Relaxed point defects in GeGaSe (R-3m)

Each is one defect in a periodic cell, named by the atoms that it adds and removes. Nearby atoms may have rearranged, and its site needn't be the most stable one. Unless it was free, the lattice is the bulk crystal's, which may come from another functional.

One interstitial Ga atom (Ga17Ge16Se16, charge +1), relaxed in r2SCAN+rVV10:
49
Lattice="1.9326 -10.042 0 -9.663 -3.3473 0 0 -4.4631 -11.1634" pbc="T T T"
Ga -5.767 -14.487 -11.149
Se -1.913 -12.245 -9.557
Se -7.672 -8.874 -9.564
Se -3.81 -8.89 -9.561
Se 0.039 -8.883 -9.569
Se -1.895 -5.542 -9.575
Se -7.738 -15.605 -9.472
Se -3.801 -15.609 -9.457
Se -5.769 -12.232 -9.476
Ga -1.874 -10.013 -8.455
Ga 0.058 -6.646 -8.478
Ga -0.046 -13.409 -8.413
Ga -7.741 -13.342 -8.399
Ga -3.797 -13.347 -8.388
Ga -5.742 -9.94 -8.43
Ga -7.71 -6.691 -8.392
Ga -3.749 -6.702 -8.421
Ge 0.03 -6.666 -6.052
Ge -7.718 -13.381 -5.986
Ge -3.824 -13.381 -5.973
Ge -5.765 -10.034 -6.011
Ge -1.889 -10.019 -6.025
Ge -7.71 -6.682 -5.981
Ge -3.819 -6.681 -5.997
Ge -1.934 -3.335 -6
Ge -7.711 -11.139 -5.172
Ge -3.818 -11.138 -5.161
Ge -5.76 -7.799 -5.164
Ge 0.012 -4.453 -5.153
Ge -5.772 -14.488 -5.14
Ge 0.017 -11.153 -5.125
Ge -1.873 -7.796 -5.148
Ge -3.835 -4.468 -5.095
Ga -7.738 -11.173 -2.756
Ga -5.758 -7.784 -2.753
Ga -3.795 -11.174 -2.746
Ga 0.005 -11.163 -2.696
Ga -1.821 -7.762 -2.734
Ga -7.724 -4.538 -2.721
Ga -3.859 -4.486 -2.669
Ga -0.053 -4.43 -2.729
Se -5.768 -12.289 -1.672
Se -7.733 -8.911 -1.69
Se -3.796 -8.912 -1.677
Se 0.04 -8.932 -1.59
Se -5.794 -5.602 -1.583
Se -1.906 -5.588 -1.571
Se -3.841 -2.248 -1.581
Se 0.009 -2.242 -1.59

One interstitial Ga atom (Ga17Ge16Se16, charge +3), loosely relaxed in r2SCAN+rVV10:
49
Lattice="1.9326 -10.042 0 -9.663 -3.3473 0 0 -4.4631 -11.1634" pbc="T T T"
Ga -3.875 -13.327 -10.803
Se -7.695 -8.882 -9.651
Se -7.804 -15.626 -9.648
Se 0.017 -8.926 -9.626
Se -3.855 -8.849 -9.64
Se -1.886 -5.575 -9.645
Se -3.878 -15.479 -9.45
Se -5.705 -12.322 -9.393
Se -2.063 -12.324 -9.37
Ga -5.758 -9.893 -8.48
Ga -1.947 -9.894 -8.47
Ga -7.857 -6.698 -8.498
Ga -3.746 -6.658 -8.488
Ga 0.069 -6.689 -8.526
Ga -7.838 -13.483 -8.446
Ga 0.058 -13.489 -8.446
Ga -3.883 -13.416 -7.983
Ge -7.761 -6.68 -6.055
Ge 0.014 -6.684 -6.099
Ge -7.732 -13.39 -6.014
Ge -5.822 -10.065 -6.048
Ge -1.92 -10.069 -6.033
Ge -3.88 -6.679 -6.048
Ge -1.947 -3.357 -6.007
Ge -3.88 -13.436 -5.641
Ge -5.818 -7.812 -5.257
Ge -1.92 -7.809 -5.264
Ge -7.753 -11.161 -5.174
Ge 0.005 -11.175 -5.157
Ge -0.002 -4.483 -5.165
Ge -3.875 -11.112 -5.144
Ge -5.886 -14.557 -5.038
Ge -3.801 -4.516 -5.044
Ga -5.998 -7.725 -2.834
Ga -1.76 -7.738 -2.836
Ga -3.889 -11.369 -2.748
Ga -7.725 -11.185 -2.736
Ga -0.023 -11.21 -2.717
Ga -0.022 -4.478 -2.713
Ga -3.833 -4.553 -2.628
Ga -7.836 -4.524 -2.612
Se -3.877 -8.914 -1.994
Se -5.824 -12.305 -1.58
Se -7.733 -8.956 -1.628
Se -0.003 -8.964 -1.638
Se -1.886 -5.656 -1.556
Se -5.829 -5.626 -1.592
Se -3.883 -2.282 -1.592
Se -0.077 -2.302 -1.541

One interstitial Ga atom (Ga17Ge16Se16, charge -1), loosely relaxed in r2SCAN+rVV10:
49
Lattice="1.9326 -10.042 0 -9.663 -3.3473 0 0 -4.4631 -11.1634" pbc="T T T"
Se -7.564 -15.496 -9.814
Se -2.104 -12.131 -9.675
Se -0.018 -8.887 -9.717
Se -3.851 -15.529 -9.565
Se -5.851 -12.212 -9.557
Se -7.696 -8.929 -9.65
Se -3.986 -8.79 -9.597
Se -1.974 -5.672 -9.648
Ga -2.032 -9.9 -8.593
Ga 0.008 -6.726 -8.568
Ga -7.806 -13.393 -8.516
Ga -3.887 -13.3 -8.501
Ga -5.815 -10.005 -8.485
Ga -7.758 -6.678 -8.528
Ga -3.875 -6.595 -8.468
Ga -0.142 -11.778 -8.002
Ga -0.649 -4.153 -8.006
Ge -7.761 -13.366 -6.055
Ge -3.898 -13.347 -6.062
Ge -1.944 -9.99 -6.113
Ge -7.74 -6.658 -6.072
Ge -0.003 -6.663 -6.095
Ge -5.833 -10.02 -6.047
Ge -3.889 -6.68 -6.033
Ge -1.987 -3.343 -5.915
Ge -5.819 -14.476 -5.169
Ge -3.869 -11.112 -5.196
Ge -5.824 -7.795 -5.157
Ge -1.93 -7.776 -5.173
Ge -7.758 -11.139 -5.149
Ge -0.027 -11.105 -5.089
Ge -3.942 -4.463 -5.131
Ge 0.026 -4.448 -5.099
Ga -3.878 -11.152 -2.767
Ga -7.769 -11.149 -2.71
Ga -0.03 -11.127 -2.663
Ga -5.83 -7.808 -2.723
Ga -1.946 -7.802 -2.734
Ga -7.754 -4.467 -2.735
Ga -3.93 -4.462 -2.717
Ga 0.004 -4.47 -2.669
Se -5.801 -12.27 -1.648
Se -7.729 -8.933 -1.565
Se -3.879 -8.932 -1.643
Se -0.028 -8.896 -1.564
Se -5.841 -5.593 -1.588
Se -1.976 -5.571 -1.628
Se -3.903 -2.229 -1.618
Se -0.023 -2.22 -1.595

One interstitial Ga atom (Ga17Ge16Se16, charge -3), loosely relaxed in r2SCAN+rVV10:
49
Lattice="1.9326 -10.042 0 -9.663 -3.3473 0 0 -4.4631 -11.1634" pbc="T T T"
Se -0.869 -11.628 -11.115
Se -6.008 -12.238 -9.571
Se -7.698 -15.672 -9.458
Se -1.942 -5.709 -9.451
Se -3.897 -15.714 -9.399
Se -7.833 -8.925 -9.357
Se -3.937 -8.892 -9.434
Se -0.084 -8.86 -9.368
Ga -2.002 -12.25 -9.151
Ga -3.995 -13.354 -8.618
Ga -0.072 -13.462 -8.446
Ga -7.825 -13.421 -8.412
Ga -5.845 -10.052 -8.401
Ga -7.768 -6.683 -8.311
Ga -3.863 -6.734 -8.276
Ga -2.004 -10.045 -8.246
Ga -0.071 -6.721 -8.21
Ge -3.981 -13.349 -6.166
Ge -7.763 -13.445 -5.985
Ge -5.827 -10.066 -5.982
Ge -1.868 -3.484 -6.048
Ge -7.734 -6.691 -5.901
Ge -1.933 -9.896 -5.809
Ge -3.824 -6.753 -5.817
Ge -0.046 -6.699 -5.771
Ge -3.962 -4.418 -5.286
Ge -0.036 -11.285 -5.21
Ge -5.796 -14.485 -5.069
Ge -7.724 -11.216 -5.083
Ge -3.868 -11.159 -5.129
Ge -5.817 -7.855 -5.044
Ge 0.031 -4.454 -4.953
Ge -1.915 -7.771 -4.653
Ga -3.995 -4.249 -2.907
Ga 0.119 -11.421 -2.828
Ga -7.65 -11.299 -2.671
Ga -3.875 -11.112 -2.707
Ga -5.85 -7.88 -2.617
Ga -7.725 -4.48 -2.647
Ga 0.023 -4.473 -2.572
Ga -1.859 -7.703 -2.134
Se 0.234 -9.305 -1.772
Se -2.145 -5.159 -1.721
Se -5.773 -5.588 -1.638
Se -3.9 -2.15 -1.635
Se -5.71 -12.313 -1.528
Se -7.76 -9.069 -1.512
Se -3.956 -8.974 -1.467
Se 0.101 -2.299 -1.489

One interstitial Ga atom (Ga17Ge16Se16, charge +2, atomic moments summing to 0.7 μB), relaxed in r2SCAN+rVV10:
49
Lattice="1.9326 -10.042 0 -9.663 -3.3473 0 0 -4.4631 -11.1634" pbc="T T T"
Ga -3.837 -13.356 -10.975
Se -7.794 -15.597 -9.629
Se -7.702 -8.882 -9.641
Se -3.854 -8.881 -9.58
Se 0.01 -8.914 -9.585
Se -1.916 -5.565 -9.602
Se -3.882 -15.569 -9.441
Se -5.748 -12.29 -9.402
Se -1.992 -12.296 -9.358
Ga -5.789 -9.931 -8.451
Ga -7.85 -6.696 -8.493
Ga 0.056 -6.664 -8.529
Ga -7.797 -13.434 -8.43
Ga 0.064 -13.448 -8.419
Ga -1.927 -9.937 -8.43
Ga -3.785 -6.681 -8.443
Ga -3.884 -13.43 -8.116
Ge -7.803 -6.677 -6.068
Ge 0.025 -6.673 -6.106
Ge -7.743 -13.394 -5.994
Ge -5.83 -10.059 -6.021
Ge -1.916 -10.063 -6.001
Ge -3.872 -6.696 -6.009
Ge -1.932 -3.362 -5.981
Ge -3.88 -13.458 -5.766
Ge -5.855 -7.793 -5.263
Ge -7.761 -11.163 -5.152
Ge -3.877 -11.159 -5.187
Ge -1.89 -7.8 -5.244
Ge -5.87 -14.551 -5.054
Ge 0.004 -11.18 -5.116
Ge -3.818 -4.507 -5.056
Ge -0.004 -4.494 -5.118
Ga -6.022 -7.714 -2.852
Ga -3.889 -11.39 -2.796
Ga -1.718 -7.711 -2.839
Ga -7.732 -11.18 -2.712
Ga -0.021 -11.203 -2.68
Ga -0.017 -4.492 -2.668
Ga -7.814 -4.514 -2.624
Ga -3.852 -4.541 -2.634
Se -3.875 -8.906 -2.257
Se -5.817 -12.301 -1.577
Se -7.722 -8.957 -1.587
Se -0.003 -8.957 -1.592
Se -5.831 -5.627 -1.577
Se -3.894 -2.275 -1.578
Se -1.912 -5.641 -1.534
Se -0.052 -2.293 -1.528

One interstitial Ga atom (Ga17Ge16Se16, charge -2, atomic moments summing to 0.6 μB), loosely relaxed in r2SCAN+rVV10:
49
Lattice="1.9326 -10.042 0 -9.663 -3.3473 0 0 -4.4631 -11.1634" pbc="T T T"
Se -1.032 -11.691 -11.092
Se -7.653 -15.64 -9.471
Se -5.964 -12.237 -9.548
Se -1.932 -5.669 -9.46
Se -3.865 -15.718 -9.441
Se -7.802 -8.934 -9.382
Se -3.885 -8.902 -9.432
Se -0.044 -8.856 -9.395
Ga -2.054 -12.247 -9.083
Ga -4.015 -13.41 -8.55
Ga -0.005 -13.405 -8.48
Ga -7.79 -13.4 -8.393
Ga -5.811 -10.04 -8.394
Ga -7.716 -6.693 -8.341
Ga -3.844 -6.727 -8.288
Ga -1.933 -10 -8.245
Ga -0.053 -6.709 -8.25
Ge -3.999 -13.384 -6.111
Ge -7.759 -13.431 -5.963
Ge -5.818 -10.058 -5.974
Ge -1.911 -3.431 -6.05
Ge -7.735 -6.693 -5.929
Ge -1.948 -9.928 -5.81
Ge -3.833 -6.733 -5.833
Ge -0.046 -6.713 -5.812
Ge -0.031 -11.251 -5.166
Ge -3.956 -4.415 -5.242
Ge -7.723 -11.197 -5.081
Ge -3.878 -11.18 -5.121
Ge -5.818 -7.841 -5.055
Ge -5.82 -14.51 -5.038
Ge 0.009 -4.456 -5.032
Ge -1.928 -7.781 -4.723
Ga 0.105 -11.404 -2.774
Ga -4.02 -4.287 -2.841
Ga -7.651 -11.26 -2.668
Ga -3.882 -11.142 -2.699
Ga -5.855 -7.865 -2.628
Ga -7.752 -4.489 -2.619
Ga 0.03 -4.463 -2.637
Ga -1.904 -7.77 -2.224
Se 0.217 -9.253 -1.742
Se -2.099 -5.22 -1.745
Se -5.791 -5.592 -1.599
Se -3.895 -2.169 -1.604
Se -5.733 -12.316 -1.522
Se -7.771 -9.034 -1.527
Se -3.978 -8.996 -1.484
Se 0.075 -2.315 -1.48

One interstitial Ge atom (Ga16Ge17Se16, charge +2), relaxed in r2SCAN+rVV10:
49
Lattice="1.9326 -10.042 0 -9.663 -3.3473 0 0 -4.4631 -11.1634" pbc="T T T"
Se -1.939 -12.258 -9.579
Se -7.721 -8.872 -9.569
Se -3.838 -8.905 -9.612
Se 0.01 -8.888 -9.591
Se -1.922 -5.553 -9.621
Se -7.731 -15.593 -9.511
Se -3.862 -15.598 -9.485
Se -5.795 -12.284 -9.504
Ga -1.902 -10.022 -8.482
Ga -5.774 -9.92 -8.474
Ga -3.756 -6.731 -8.468
Ga 0.009 -6.662 -8.483
Ga -3.816 -13.353 -8.388
Ga -0.085 -13.436 -8.444
Ga -7.784 -13.348 -8.407
Ga -7.738 -6.694 -8.382
Ge -1.917 -10.037 -6.05
Ge -7.748 -13.398 -5.996
Ge -3.848 -13.396 -5.976
Ge -5.789 -10.065 -6.048
Ge -7.739 -6.688 -5.965
Ge -3.854 -6.689 -6.036
Ge -0.013 -6.686 -6.05
Ge -1.935 -3.34 -6.014
Ge -7.741 -11.154 -5.202
Ge -3.841 -11.152 -5.185
Ge -5.784 -7.822 -5.21
Ge -1.925 -7.821 -5.161
Ge -5.8 -14.485 -5.133
Ge -0.012 -11.162 -5.134
Ge -3.848 -4.479 -5.131
Ge -0.006 -4.476 -5.145
Ga -7.77 -11.2 -2.79
Ga -3.806 -11.202 -2.773
Ga -5.784 -7.815 -2.793
Ga -0.021 -11.18 -2.703
Ga -1.84 -7.771 -2.731
Ga -7.745 -4.586 -2.708
Ga -3.87 -4.498 -2.698
Ga -0.102 -4.427 -2.713
Se -5.792 -12.27 -1.673
Se -7.726 -8.955 -1.692
Se -3.859 -8.959 -1.666
Se 0.016 -8.947 -1.599
Se -5.801 -5.636 -1.609
Se -1.935 -5.607 -1.562
Se -3.867 -2.271 -1.593
Se -0.018 -2.254 -1.568
Ge -5.799 -10.042 -0.007

One interstitial Ge atom (Ga16Ge17Se16, charge -2), loosely relaxed in r2SCAN+rVV10:
49
Lattice="1.9326 -10.042 0 -9.663 -3.3473 0 0 -4.4631 -11.1634" pbc="T T T"
Se -7.708 -15.67 -9.469
Se -5.769 -12.26 -9.473
Se -1.966 -12.294 -9.473
Se -3.957 -8.88 -9.549
Se -1.937 -5.472 -9.547
Se -3.931 -15.59 -9.421
Se -7.714 -8.848 -9.447
Ge -0.042 -8.892 -9.278
Ga -1.996 -10.019 -8.49
Ga -3.831 -6.638 -8.501
Ga -7.759 -13.406 -8.421
Ga -0.005 -13.36 -8.36
Ga -3.886 -13.349 -8.361
Ga -5.804 -10.025 -8.385
Ga 0.002 -6.64 -8.417
Ga -7.778 -6.694 -8.267
Ge -2.01 -10.024 -6.052
Ge -3.83 -6.638 -6.102
Ge -7.699 -13.488 -6.039
Ge -5.819 -10.037 -5.956
Ge -3.902 -13.378 -5.943
Ge -0.005 -6.619 -5.949
Ge -1.922 -3.343 -5.92
Ge -7.764 -6.717 -5.823
Ge -7.755 -11.258 -5.21
Ge -0.052 -11.113 -5.16
Ge -5.697 -7.766 -5.16
Ge -1.944 -7.792 -5.157
Ge -3.888 -11.144 -5.07
Ge -3.891 -4.454 -5.114
Ge -5.801 -14.511 -5.01
Ge -0.046 -4.451 -4.845
Ga -7.686 -11.429 -2.793
Se -7.465 -9.051 -2.794
Ga -3.928 -11.148 -2.651
Ga -0.095 -11.047 -2.736
Ga -1.954 -7.776 -2.722
Ga -5.501 -7.713 -2.741
Ga -4.009 -4.483 -2.686
Ga -7.776 -4.488 -2.605
Ga -0.113 -4.414 -2.327
Se -0.041 -8.85 -1.576
Se -2.186 -5.627 -1.552
Se -3.909 -2.23 -1.607
Se -0.148 -2.015 -1.554
Se -5.791 -12.312 -1.495
Se -3.789 -8.951 -1.508
Se -5.875 -5.609 -1.486
Se 0.931 -4.993 -0.193

One interstitial Ge atom (Ga16Ge17Se16, charge -4), loosely relaxed in r2SCAN+rVV10:
49
Lattice="1.9326 -10.042 0 -9.663 -3.3473 0 0 -4.4631 -11.1634" pbc="T T T"
Se -2.079 -12.398 -9.59
Se 0.091 -8.7 -9.619
Se -3.928 -15.556 -9.367
Se -5.778 -12.108 -9.398
Se -7.82 -8.963 -9.385
Se -4.015 -8.874 -9.356
Se -2.055 -5.683 -9.402
Ge -7.796 -15.585 -9.254
Ga -0.1 -13.41 -8.494
Ga -7.749 -13.302 -8.44
Ga -7.803 -6.713 -8.373
Ga -3.914 -13.314 -8.34
Ga -5.851 -9.922 -8.257
Ga -3.998 -6.738 -8.323
Ga -0.093 -6.701 -8.301
Ga -0.777 -10.647 -8.167
Ge -2.041 -9.826 -6.231
Ge -7.782 -6.745 -5.984
Ge -2.084 -3.241 -6.028
Ge -7.849 -13.276 -5.946
Ge -3.961 -13.317 -5.91
Ge -0.091 -6.651 -5.853
Ge -3.976 -6.614 -5.897
Ge -5.926 -10.027 -5.808
Ge -5.918 -14.545 -5.183
Ge -3.817 -11.02 -5.173
Ge -0.175 -11.032 -5.128
Ge -0.145 -4.367 -5.102
Ge -5.87 -7.776 -4.979
Ge -2.059 -7.756 -5.021
Ge -3.956 -4.383 -5.023
Ge -7.86 -11.112 -4.81
Se -5.581 -12.39 -2.781
Ga -3.628 -11.028 -2.76
Ga -7.77 -4.72 -2.763
Ga -0.068 -11.078 -2.69
Ga -0.162 -4.32 -2.673
Ga -5.914 -7.799 -2.574
Ga -2.135 -7.767 -2.606
Ga -3.997 -4.391 -2.598
Ga -7.869 -11.111 -2.281
Se -4.017 -8.94 -1.467
Se -0.309 -8.925 -1.479
Se -7.935 -8.689 -1.508
Se -2.049 -5.499 -1.515
Se -3.859 -2.193 -1.461
Se -0.107 -2.133 -1.494
Se -5.859 -5.587 -1.45
Se -6.803 -11.691 -0.168

One interstitial Ge atom (Ga16Ge17Se16, charge +1, atomic moments summing to 0.6 μB), relaxed in r2SCAN+rVV10:
49
Lattice="1.9326 -10.042 0 -9.663 -3.3473 0 0 -4.4631 -11.1634" pbc="T T T"
Se -1.961 -12.27 -9.578
Se -7.712 -8.866 -9.589
Se -3.836 -8.899 -9.591
Se 0.015 -8.911 -9.586
Se -1.935 -5.559 -9.599
Se -7.745 -15.611 -9.519
Se -3.854 -15.603 -9.496
Se -5.798 -12.278 -9.501
Ga -1.907 -10.036 -8.483
Ga -5.772 -9.937 -8.479
Ga 0.018 -6.664 -8.505
Ga -7.768 -13.375 -8.415
Ga -3.826 -13.367 -8.394
Ga -0.066 -13.421 -8.44
Ga -7.735 -6.692 -8.406
Ga -3.773 -6.715 -8.449
Ge -1.916 -10.032 -6.053
Ge 0 -6.677 -6.075
Ge -7.747 -13.402 -5.998
Ge -3.851 -13.398 -5.978
Ge -5.793 -10.054 -6.049
Ge -7.738 -6.692 -5.987
Ge -3.849 -6.691 -6.021
Ge -1.953 -3.353 -6.005
Ge -7.739 -11.153 -5.201
Ge -3.844 -11.148 -5.184
Ge -5.786 -7.818 -5.191
Ge -1.906 -7.809 -5.172
Ge -0.01 -4.471 -5.151
Ge -5.799 -14.497 -5.133
Ge -0.015 -11.169 -5.134
Ge -3.859 -4.483 -5.102
Ga -7.76 -11.186 -2.784
Ga -3.817 -11.175 -2.768
Ga -5.787 -7.817 -2.772
Ga -0.015 -11.168 -2.704
Ga -1.86 -7.783 -2.737
Ga -7.746 -4.571 -2.705
Ga -3.877 -4.496 -2.673
Ga -0.089 -4.444 -2.723
Se -5.786 -12.274 -1.679
Se -7.736 -8.949 -1.683
Se -3.844 -8.941 -1.66
Se 0.036 -8.937 -1.603
Se -5.81 -5.643 -1.59
Se -1.926 -5.604 -1.577
Se -0.02 -2.258 -1.589
Se -3.87 -2.248 -1.595
Ge -5.796 -10.043 -0.008

One interstitial Se atom (Ga16Ge16Se17, charge +2), loosely relaxed in r2SCAN+rVV10:
49
Lattice="1.9326 -10.042 0 -9.663 -3.3473 0 0 -4.4631 -11.1634" pbc="T T T"
Se -5.639 -12.133 -9.759
Se -7.672 -15.602 -9.697
Se -1.929 -5.707 -9.743
Se -3.864 -15.587 -9.581
Se -1.9 -12.245 -9.602
Se -7.725 -8.9 -9.596
Se 0.026 -8.906 -9.6
Se -3.84 -8.888 -9.499
Ga 0.021 -13.526 -8.744
Ga -7.547 -13.256 -8.749
Ga -3.84 -13.351 -8.539
Ga -5.789 -10.003 -8.472
Ga -7.729 -6.671 -8.527
Ga 0.016 -6.68 -8.532
Ga -3.855 -6.647 -8.464
Ga -1.868 -10.041 -8.44
Se 0.669 -11.48 -6.761
Ge -7.258 -13.201 -6.265
Ge -1.841 -3.772 -6.257
Ge -3.857 -13.313 -6.095
Ge -0.068 -6.754 -6.093
Ge -7.769 -6.677 -6.096
Ge -5.947 -10 -6.027
Ge -2.245 -9.906 -6.022
Ge -3.919 -6.554 -6.015
Ge -5.846 -7.751 -5.17
Ge -5.676 -14.546 -5.11
Ge -7.859 -11.176 -5.11
Ge -4.075 -11.145 -5.103
Ge -2.028 -7.697 -5.094
Ge 0.088 -4.561 -5.108
Ge -3.897 -4.289 -5.077
Ge -0.551 -11.04 -4.814
Ga -7.779 -11.216 -2.675
Ga -3.928 -11.177 -2.675
Ga -5.835 -7.82 -2.735
Ga -1.995 -7.814 -2.669
Ga -7.706 -4.468 -2.687
Ga -0.025 -4.538 -2.682
Ga -3.88 -4.457 -2.638
Ga -0.016 -11.241 -2.42
Se -5.843 -12.314 -1.581
Se -7.738 -8.978 -1.613
Se -3.912 -8.946 -1.618
Se -0.056 -8.944 -1.559
Se -5.797 -5.607 -1.593
Se -1.954 -5.589 -1.566
Se 0.05 -2.304 -1.599
Se -3.95 -2.261 -1.501

One interstitial Se atom (Ga16Ge16Se17, charge +4), relaxed in r2SCAN+rVV10:
49
Lattice="1.9326 -10.042 0 -9.663 -3.3473 0 0 -4.4631 -11.1634" pbc="T T T"
Se -7.676 -15.627 -9.76
Se -1.931 -12.287 -9.756
Se -3.859 -8.905 -9.758
Se -3.846 -15.619 -9.669
Se -5.739 -12.264 -9.733
Se -7.669 -8.931 -9.656
Se 0.057 -8.927 -9.729
Se -1.883 -5.593 -9.588
Ga -1.914 -10.033 -8.791
Ga -7.659 -13.408 -8.717
Ga 0.039 -13.262 -8.684
Ga -3.846 -13.393 -8.591
Ga -5.73 -10.068 -8.594
Ga -3.919 -6.756 -8.567
Ga 0.147 -6.758 -8.564
Ga -7.704 -6.7 -8.578
Ge -2.039 -9.997 -6.351
Ge -7.547 -13.33 -6.279
Ge -1.897 -3.503 -6.253
Ge -3.866 -13.439 -6.152
Ge -7.698 -6.715 -6.153
Ge -5.738 -10.029 -6.147
Ge -3.822 -6.705 -6.114
Ge 0.038 -6.683 -6.124
Se 0.057 -11.173 -5.534
Ge -7.685 -11.156 -5.265
Ge -5.786 -14.563 -5.21
Ge -3.833 -11.228 -5.231
Ge -5.768 -7.811 -5.243
Ge -1.864 -7.831 -5.234
Ge -3.851 -4.457 -5.234
Ge 0.054 -4.453 -5.214
Ge -1.431 -10.386 -3.535
Ga -7.661 -11.195 -2.835
Ga -5.84 -7.803 -2.813
Ga -2.069 -7.709 -2.755
Ga -7.71 -4.467 -2.78
Ga -3.83 -4.52 -2.801
Ga -0.005 -4.524 -2.782
Ga -4.032 -11.143 -2.746
Se -7.722 -8.999 -1.72
Se -3.909 -8.927 -1.655
Se 0.012 -8.937 -1.703
Se -5.761 -5.586 -1.707
Se -5.828 -12.328 -1.624
Se -1.923 -5.569 -1.629
Se -3.905 -2.297 -1.6
Se 0.25 -2.407 -1.489
Ga -1.766 -1.234 -0.929

One interstitial Se atom (Ga16Ge16Se17, charge -2), loosely relaxed in r2SCAN+rVV10:
49
Lattice="1.9326 -10.042 0 -9.663 -3.3473 0 0 -4.4631 -11.1634" pbc="T T T"
Se -2.556 -11.879 -10.086
Se -7.422 -15.488 -9.822
Se -1.855 -5.868 -9.748
Se -3.734 -15.511 -9.559
Se -0.01 -9.078 -9.557
Se -7.696 -8.945 -9.536
Se -5.945 -12.249 -9.422
Se -3.953 -8.779 -9.414
Ga -7.636 -6.626 -8.555
Ga -3.768 -13.257 -8.531
Ga -1.998 -10.143 -8.531
Ga 0.019 -6.822 -8.529
Ga -7.788 -13.525 -8.44
Ga -5.8 -10.033 -8.409
Ga -3.778 -6.538 -8.424
Ga -0.727 -3.994 -8.221
Se -0.895 -12.903 -7.753
Ge -3.91 -13.388 -6.07
Ge -1.982 -10.052 -6.06
Ge -7.735 -6.67 -6.111
Ge -0.041 -6.748 -6.08
Ge -7.817 -13.473 -5.99
Ge -5.85 -10.055 -5.982
Ge -3.88 -6.652 -5.981
Ge -2.098 -3.307 -5.538
Ge 0.002 -4.485 -5.275
Ge -5.834 -7.804 -5.153
Ge -5.826 -14.517 -5.144
Ge -7.784 -11.212 -5.144
Ge -3.898 -11.175 -5.147
Ge -1.968 -7.832 -5.128
Ge -0.096 -11.055 -4.92
Ge -4.055 -4.507 -4.925
Ga -0.003 -4.487 -2.81
Ga -7.807 -11.196 -2.702
Ga -3.918 -11.202 -2.731
Ga -5.876 -7.821 -2.713
Ga -1.993 -7.817 -2.686
Ga -7.784 -4.528 -2.714
Ga -0.077 -11.085 -2.527
Ga -4.036 -4.514 -2.539
Se -5.843 -12.331 -1.635
Se -7.773 -8.972 -1.591
Se -3.945 -8.974 -1.637
Se -1.986 -5.56 -1.642
Se -0.047 -2.265 -1.6
Se -0.067 -8.855 -1.459
Se -5.939 -5.661 -1.46
Se -3.96 -2.243 -1.525

One interstitial Se atom (Ga16Ge16Se17, charge -4), loosely relaxed in r2SCAN+rVV10:
49
Lattice="1.9326 -10.042 0 -9.663 -3.3473 0 0 -4.4631 -11.1634" pbc="T T T"
Ga -0.15 -13.208 -10.003
Se -2.701 -11.838 -10
Se -7.284 -15.285 -9.668
Se -1.867 -5.968 -9.716
Se -3.772 -15.503 -9.49
Se -0.022 -9.023 -9.396
Se -7.786 -8.841 -9.361
Se -3.986 -8.696 -9.366
Se -5.963 -12.1 -9.346
Ga -2.106 -10.076 -8.496
Ga -3.885 -13.246 -8.383
Ga -0.048 -6.737 -8.373
Ga -7.723 -13.373 -8.272
Ga -5.805 -9.901 -8.316
Ga -7.661 -6.535 -8.321
Ga -3.774 -6.428 -8.31
Se -1.104 -13.427 -7.564
Ge 1.064 -12.938 -6.753
Ge -1.931 -10.218 -6.058
Ge -3.83 -13.576 -5.908
Ge -5.705 -9.914 -5.893
Ge -7.734 -6.788 -5.886
Ge -0.025 -6.76 -5.933
Ge -3.789 -6.492 -5.877
Ge -7.673 -13.278 -5.842
Ge 0.103 -11.25 -5.223
Ge -1.978 -7.954 -5.182
Ge -3.882 -11.298 -5.127
Ge -7.642 -11.033 -5.057
Ge -0.145 -4.513 -5.081
Ge -3.496 -4.201 -5.058
Ge -5.813 -14.581 -5.014
Ge -5.694 -7.688 -4.984
Ga -0.113 -11.429 -2.822
Ga -2.042 -7.899 -2.757
Ga -3.902 -11.281 -2.702
Ga -7.748 -11.199 -2.664
Ga -4.218 -4.662 -2.715
Ga -0.101 -4.649 -2.679
Ga -7.822 -4.65 -2.595
Ga -5.89 -7.883 -2.549
Se -0.055 -9.096 -1.824
Se -5.856 -12.392 -1.571
Se -3.921 -9.069 -1.563
Se -2.051 -5.725 -1.604
Se -0.139 -2.409 -1.586
Se -3.941 -2.312 -1.551
Se -7.81 -9.045 -1.459
Se -6.089 -5.8 -1.256

One interstitial Se atom (Ga16Ge16Se17, charge +3, atomic moments summing to 0.6 μB), relaxed in r2SCAN+rVV10:
49
Lattice="1.9326 -10.042 0 -9.663 -3.3473 0 0 -4.4631 -11.1634" pbc="T T T"
Se -7.693 -15.614 -9.751
Se -1.923 -12.268 -9.753
Se -3.863 -8.886 -9.785
Se -3.85 -15.606 -9.718
Se -5.76 -12.254 -9.743
Se -7.698 -8.907 -9.683
Se 0.039 -8.905 -9.711
Se -1.891 -5.574 -9.417
Ga -1.935 -10.015 -8.762
Ga -7.676 -13.392 -8.7
Ga -3.849 -13.386 -8.619
Ga 0.034 -13.234 -8.634
Ga -5.75 -10.038 -8.632
Ga -3.96 -6.753 -8.557
Ga -7.697 -6.682 -8.596
Ga 0.15 -6.744 -8.517
Ge -7.562 -13.334 -6.258
Ge -2.047 -9.983 -6.324
Ge -3.873 -13.41 -6.18
Ge -5.766 -10.031 -6.189
Ge -7.692 -6.71 -6.167
Ge -1.9 -3.485 -6.227
Ge -3.872 -6.716 -6.132
Ge 0.048 -6.692 -6.096
Se 0.043 -11.151 -5.478
Ge -3.866 -11.201 -5.251
Ge -1.898 -7.804 -5.25
Ge -3.872 -4.466 -5.27
Ge -5.771 -14.559 -5.222
Ge -7.677 -11.165 -5.241
Ge -5.789 -7.835 -5.231
Ge 0.063 -4.452 -5.222
Ge -1.403 -10.396 -3.443
Ga -7.646 -11.223 -2.827
Ga -4.062 -11.179 -2.774
Ga -5.833 -7.845 -2.801
Ga -2.043 -7.683 -2.779
Ga -7.669 -4.511 -2.789
Ga -3.832 -4.52 -2.847
Ga 0.037 -4.537 -2.794
Se -0.003 -8.93 -1.756
Se -7.71 -9.042 -1.713
Se -3.894 -8.941 -1.676
Se -5.715 -5.613 -1.728
Se -1.919 -5.534 -1.66
Se -3.913 -2.285 -1.714
Se -5.838 -12.375 -1.617
Se -9.286 -5.83 -1.517
Ga -1.689 -1.29 -0.82
